Relaxed structures: Fm-3m Pt(100) on Pm-3m CoAl(100)

5 cells of Pt(100) on 5 of CoAl(100), with [03-1] along [012]; the film is strained by +1.2% and +1.2% in the plane and −2.0% along its normal. The learned potential PET-MAD placed the film on the substrate, for up to three pairs of terminations. DFT then relaxed up to 6 Å on each side of the interface, with the rest of the substrate held and the rest of the film rigid, and the same atoms of each slab alone.

The interface (Al25Co25Pt30), relaxed in r2SCAN+rVV10:
80
Lattice="2.8165 5.633 0 -5.633 2.8165 0 0 0 38.4" pbc="T T F"
Co -0.001 0.001 7.055
Co -2.817 2.817 7.055
Co -0.001 2.817 7.055
Co -2.817 5.634 7.055
Co -0.001 5.634 7.055
Al -1.409 1.41 8.316
Al -4.225 4.226 8.316
Al -1.408 4.226 8.316
Al 1.408 4.226 8.316
Al -1.408 7.043 8.316
Co 0 0 9.765
Co -2.816 2.817 9.765
Co 0 2.817 9.765
Co -2.816 5.633 9.765
Co 0 5.633 9.765
Al -1.408 1.409 11.15
Al -4.225 4.226 11.15
Al -1.408 4.226 11.15
Al 1.408 4.226 11.15
Al -1.408 7.042 11.15
Co 0 0 12.55
Co -2.816 2.817 12.55
Co 0 2.817 12.55
Co -2.816 5.633 12.55
Co 0 5.633 12.55
Al -1.408 1.408 13.958
Al -4.225 4.225 13.958
Al -1.408 4.225 13.958
Al 1.408 4.225 13.958
Al -1.408 7.041 13.958
Co -2.815 2.818 15.355
Co 0.001 2.815 15.355
Co -2.817 5.633 15.377
Co -0.001 5.634 15.355
Co 2.815 5.632 15.355
Al -1.408 1.408 16.802
Al -4.224 4.216 16.806
Al -1.4 4.226 16.806
Al 1.399 4.224 16.806
Al -1.409 7.05 16.806
Co -0.019 0.014 18.206
Co -2.798 2.803 18.206
Co -0.014 2.798 18.206
Co -2.817 5.633 18.237
Co 0.014 5.652 18.206
Al -4.199 4.201 19.64
Al 1.385 4.198 19.638
Al -1.385 4.252 19.64
Al -1.436 7.064 19.638
Al -1.41 1.409 19.966
Pt -2.82 5.633 21.31
Pt 0.509 1.073 21.815
Pt -3.336 1.745 21.816
Pt -1.079 3.331 21.817
Pt 1.066 5.119 21.814
Pt 0.894 3.099 23.712
Pt -3.105 3.717 23.713
Pt -0.906 5.351 23.713
Pt -2.541 7.55 23.712
Pt -1.414 1.408 23.8
Pt -1.129 3.388 25.658
Pt -5.067 3.939 25.658
Pt 1.116 5.061 25.658
Pt -2.823 5.633 25.672
Pt -0.578 7.327 25.658
Pt -1.415 1.408 27.562
Pt 0.839 3.098 27.562
Pt -3.104 3.661 27.562
Pt -0.851 5.351 27.562
Pt -2.541 7.604 27.562
Pt 0.558 1.126 29.484
Pt -1.132 3.379 29.484
Pt 1.121 5.069 29.484
Pt -2.822 5.632 29.484
Pt -0.569 7.322 29.484
Pt -1.414 1.408 31.358
Pt 0.839 3.098 31.358
Pt -3.104 3.661 31.358
Pt -0.851 5.351 31.358
Pt -2.541 7.604 31.358

The strained slab of Fm-3m Pt(100) alone (Pt30), relaxed in r2SCAN+rVV10:
30
Lattice="2.8165 5.633 0 -5.633 2.8165 0 0 0 23.04" pbc="T T F"
Pt 0.558 1.126 6.787
Pt -1.132 3.378 6.787
Pt 1.122 5.069 6.787
Pt -2.822 5.632 6.786
Pt -0.568 7.321 6.787
Pt -1.413 1.407 8.656
Pt 0.84 3.097 8.655
Pt -3.104 3.66 8.655
Pt -0.85 5.35 8.655
Pt -2.54 7.603 8.655
Pt 0.558 1.125 10.563
Pt -1.132 3.378 10.563
Pt 1.121 5.068 10.563
Pt -2.822 5.632 10.563
Pt -0.569 7.322 10.563
Pt -1.414 1.407 12.48
Pt 0.84 3.097 12.48
Pt -3.104 3.66 12.48
Pt -0.85 5.35 12.48
Pt -2.54 7.603 12.48
Pt 0.559 1.125 14.402
Pt -1.131 3.378 14.402
Pt 1.122 5.068 14.402
Pt -2.821 5.631 14.402
Pt -0.568 7.321 14.402
Pt -1.413 1.407 16.276
Pt 0.84 3.097 16.276
Pt -3.103 3.66 16.276
Pt -0.85 5.35 16.276
Pt -2.54 7.603 16.276

The interface (Al25Co25Pt30), relaxed in r2SCAN+rVV10:
80
Lattice="2.8165 5.633 0 -5.633 2.8165 0 0 0 38.4" pbc="T T F"
Al -1.41 1.409 7.128
Al -4.226 4.226 7.128
Al -1.41 4.226 7.128
Al 1.407 4.226 7.128
Al -1.41 7.043 7.128
Co -2.817 2.816 8.452
Co 0 2.816 8.452
Co -2.817 5.632 8.452
Co 0 5.633 8.452
Co 2.816 5.633 8.452
Al -1.409 1.408 9.906
Al -4.225 4.224 9.906
Al -1.409 4.224 9.906
Al 1.408 4.224 9.906
Al -1.409 7.041 9.906
Co -5.632 2.817 11.297
Co -2.816 2.817 11.297
Co 0.001 2.817 11.297
Co -2.816 5.633 11.297
Co 0.001 5.633 11.297
Al -1.408 1.408 12.699
Al -4.225 4.225 12.699
Al -1.408 4.225 12.699
Al 1.408 4.225 12.699
Al -1.408 7.041 12.699
Co 0 0 14.107
Co -2.816 2.817 14.107
Co 0 2.817 14.107
Co -2.816 5.633 14.107
Co 0 5.633 14.107
Al -1.406 1.404 15.53
Al -4.223 4.224 15.522
Al -1.409 4.225 15.532
Al 1.407 4.222 15.53
Al -1.405 7.041 15.532
Co -2.808 2.811 16.913
Co -0.005 2.816 16.912
Co -2.812 5.637 16.914
Co -0.001 5.629 16.932
Co -2.817 8.44 16.91
Al -4.217 4.214 18.29
Al -1.426 1.395 18.382
Al -1.386 4.235 18.403
Al 1.398 4.239 18.382
Al -1.395 7.015 18.401
Co 0.044 2.738 19.667
Co -5.58 2.851 19.664
Co -2.841 2.867 19.677
Co -2.895 5.599 19.68
Co 0.033 5.623 19.924
Pt -4.218 4.191 21.45
Pt -2.477 1.876 21.797
Pt -0.3 3.673 21.802
Pt 1.944 5.26 21.797
Pt -1.891 5.899 21.799
Pt -0.496 1.656 23.664
Pt -2.27 3.876 23.669
Pt 0.03 5.584 23.748
Pt -3.899 6.103 23.668
Pt -1.68 7.877 23.665
Pt -2.509 1.926 25.607
Pt -0.249 3.602 25.608
Pt -4.196 4.171 25.611
Pt 2.009 5.302 25.607
Pt -1.948 5.858 25.608
Pt -0.532 1.637 27.518
Pt -2.222 3.89 27.518
Pt 0.031 5.58 27.518
Pt -3.912 6.143 27.518
Pt -1.659 7.833 27.518
Pt -2.503 1.918 29.441
Pt -0.25 3.608 29.441
Pt -4.193 4.171 29.441
Pt 2.004 5.298 29.441
Pt -1.94 5.861 29.441
Pt -0.532 1.637 31.315
Pt -2.222 3.89 31.315
Pt 0.031 5.58 31.315
Pt -3.912 6.143 31.315
Pt -1.659 7.833 31.315
